Relaxed surfaces of ScAlGa2 (P4/mmm)

Miller indices refer to the conventional cell with roughly a = 4.1 Å, c = 4.0 Å. A slab's termination, or an adsorbate's site, needn't be the most stable one. Unless it was free, the lattice is the bulk crystal's, which may come from another functional.

A (111) slab (7 Al, 14 Ga and 7 Sc atoms), relaxed in r2SCAN:
28
Lattice="5.7332 0 0 2.8227 4.9902 0 0 0 28.9778" pbc="T T F"
Ga 2.844 0.013 7.249
Ga 1.412 2.469 7.249
Al 4.231 2.468 7.247
Sc 8.54 4.981 7.49
Al 1.49 0.869 9.722
Ga 4.286 0.858 9.723
Ga 2.857 3.308 9.723
Sc 5.727 3.341 9.831
Sc 2.909 1.697 12.132
Ga 5.776 1.693 12.13
Ga 4.317 4.194 12.13
Al 7.2 4.199 12.135
Sc 0.088 0.051 14.489
Ga 2.955 0.051 14.489
Ga 1.499 2.546 14.489
Al 4.366 2.546 14.489
Al 1.532 0.894 16.843
Ga 4.415 0.899 16.848
Ga 2.956 3.4 16.848
Sc 5.823 3.396 16.846
Sc 3.004 1.752 19.147
Ga 5.875 1.785 19.255
Ga 4.446 4.235 19.255
Al 7.241 4.224 19.255
Sc 0.192 0.112 21.488
Ga 3.065 0.089 21.729
Ga 1.587 2.624 21.729
Al 4.501 2.625 21.731

A (100) slab (4 Al, 8 Ga and 4 Sc atoms), relaxed in r2SCAN with the first 8 atoms held:
16
Lattice="4.0228 0 0 0 4.085 0 0 0 29.1974" pbc="T T F"
Sc 0 0 11.535
Ga 2.011 2.042 11.535
Ga 2.011 0 13.577
Al 0 2.042 13.577
Sc 0 0 15.62
Ga 2.011 2.042 15.62
Ga 2.011 0 17.662
Al 0 2.042 17.662
Sc 0 0 7.45
Ga 2.011 2.042 7.489
Ga 2.011 0 9.44
Al 0 2.042 9.462
Sc 0 0 19.681
Ga 2.011 2.042 19.744
Ga 2.011 0 21.842
Al 0 2.042 21.819

A (110) slab (10 Al, 20 Ga and 10 Sc atoms), relaxed in r2SCAN:
40
Lattice="5.777 0 0 0 8.0456 0 0 0 29.3425" pbc="T T F"
Ga 1.473 6.034 7.642
Ga 4.304 6.034 7.642
Al 2.889 4.031 8.649
Al 2.889 8.037 8.649
Sc 0 4.081 8.975
Sc 0 7.987 8.975
Ga 1.507 2.011 10.071
Ga 4.27 2.011 10.071
Ga 1.527 6.034 10.362
Ga 4.25 6.034 10.362
Sc 2.889 0.061 11.744
Sc 2.889 3.962 11.744
Al 0 0.041 11.79
Al 0 3.982 11.79
Ga 1.463 2.011 13.241
Ga 4.314 2.011 13.241
Ga 1.461 6.034 13.225
Ga 4.316 6.034 13.225
Sc 0 0 14.671
Al 2.889 0 14.671
Sc 0 4.023 14.671
Al 2.889 4.023 14.671
Ga 1.461 2.011 16.117
Ga 4.316 2.011 16.117
Ga 1.463 6.034 16.102
Ga 4.314 6.034 16.102
Al 0 4.064 17.552
Sc 2.889 4.083 17.599
Al 0 8.004 17.552
Sc 2.889 7.985 17.599
Ga 1.527 2.011 18.98
Ga 4.25 2.011 18.98
Ga 1.507 6.034 19.272
Ga 4.27 6.034 19.272
Sc 0 0.058 20.367
Sc 0 3.965 20.367
Al 2.889 0.008 20.693
Al 2.889 4.014 20.693
Ga 1.473 2.011 21.7
Ga 4.304 2.011 21.7

A (221) slab (16 Al, 32 Ga and 16 Sc atoms), relaxed in r2SCAN:
64
Lattice="5.777 0 0 0 17.0968 0 0 0 25.7744" pbc="T T F"
Ga 1.413 1.157 7.61
Ga 4.364 1.157 7.61
Al 0 15.971 7.947
Al 2.889 7.368 8.026
Sc 0 7.541 8.145
Sc 2.889 16.036 8.211
Ga 1.439 13.655 8.627
Ga 4.338 13.655 8.627
Ga 1.419 5.195 8.765
Ga 4.358 5.195 8.765
Al 0 2.898 9.048
Al 2.889 11.443 9.316
Sc 2.889 2.79 9.479
Sc 0 11.376 9.508
Ga 1.493 9.011 9.973
Ga 4.284 9.011 9.973
Ga 1.424 0.384 10.195
Ga 4.353 0.384 10.195
Al 0 6.608 10.839
Al 2.889 15.041 10.84
Sc 2.889 6.61 10.945
Sc 0 15.129 10.913
Ga 1.418 4.237 11.469
Ga 4.359 4.237 11.469
Ga 1.458 12.766 11.516
Ga 4.319 12.766 11.516
Al 0 10.34 12.149
Sc 0 1.855 12.169
Al 2.889 1.864 12.174
Sc 2.889 10.375 12.16
Ga 1.441 8.018 12.859
Ga 4.336 8.018 12.859
Ga 1.441 16.533 12.916
Ga 4.336 16.533 12.916
Sc 0 5.599 13.605
Al 2.889 5.59 13.601
Al 0 14.211 13.626
Sc 2.889 14.176 13.614
Ga 1.418 3.217 14.305
Ga 4.359 3.217 14.305
Ga 1.458 11.785 14.259
Ga 4.319 11.785 14.259
Sc 2.889 0.844 14.829
Al 0 0.846 14.935
Sc 0 9.422 14.862
Al 2.889 9.51 14.934
Ga 1.424 7.07 15.579
Ga 4.353 7.07 15.579
Ga 1.493 15.541 15.801
Ga 4.284 15.541 15.801
Sc 2.889 4.664 16.295
Sc 0 13.175 16.267
Al 2.889 13.108 16.458
Al 0 4.556 16.727
Ga 1.419 2.259 17.009
Ga 4.358 2.259 17.009
Ga 1.439 10.897 17.148
Ga 4.338 10.897 17.148
Sc 2.889 8.515 17.563
Sc 0 17.011 17.629
Al 2.889 0.086 17.749
Al 0 8.58 17.828
Ga 1.413 6.297 18.164
Ga 4.364 6.297 18.164
